Relaxed point defects in ScAl (Pbam)

Each is one defect in a periodic cell, named by the atoms that it adds and removes. Nearby atoms may have rearranged, and its site needn't be the most stable one. Unless it was free, the lattice is the bulk crystal's, which may come from another functional.

One Sc vacancy (Al24Sc23), relaxed in r2SCAN:
47
Lattice="-10.0809 0 0 5.0405 0 -9.342 -5.0405 -9.8992 0" pbc="T T T"
Al -3.401 -1.033 -7.856
Al -6.677 -8.836 -7.841
Al -1.599 -8.845 -7.796
Al -4.186 -6.007 -7.806
Al 0.855 -6.023 -7.805
Al -5.933 -3.904 -7.799
Al -0.894 -3.905 -7.78
Al 1.662 -1.037 -7.758
Sc -9.147 -8.539 -6.323
Sc -0.951 -1.33 -6.252
Sc -4.113 -8.536 -6.201
Sc -6.665 -6.316 -6.236
Sc -1.614 -6.31 -6.237
Sc -8.497 -3.578 -6.23
Sc -3.453 -3.615 -6.226
Sc -5.917 -1.354 -6.224
Al -11.706 -8.853 -4.674
Al -6.665 -8.853 -4.668
Al -9.221 -6.002 -4.693
Al -5.935 -3.9 -4.662
Al -0.894 -3.9 -4.68
Al -3.389 -1.042 -4.657
Al 1.652 -1.042 -4.685
Al -4.181 -6.002 -4.649
Sc -9.153 -8.536 -3.141
Sc -6.655 -6.31 -3.105
Sc -1.625 -6.316 -3.106
Sc -8.493 -3.615 -3.116
Sc -3.457 -3.578 -3.112
Sc -0.877 -1.354 -3.118
Sc -5.992 -1.33 -3.09
Sc -4.107 -8.539 -3.019
Al -5.935 -3.905 -1.562
Al -3.379 -1.037 -1.584
Al -11.717 -8.836 -1.501
Al -6.639 -8.845 -1.546
Al -9.227 -6.007 -1.536
Al -4.185 -6.023 -1.537
Al -10.973 -3.904 -1.543
Al -8.442 -1.033 -1.486
Sc -9.119 -8.551 0
Sc -11.753 -6.328 0
Sc -6.639 -6.33 0
Sc -8.478 -3.577 0
Sc -3.461 -3.617 0
Sc -5.906 -1.369 0
Sc -0.892 -1.32 0
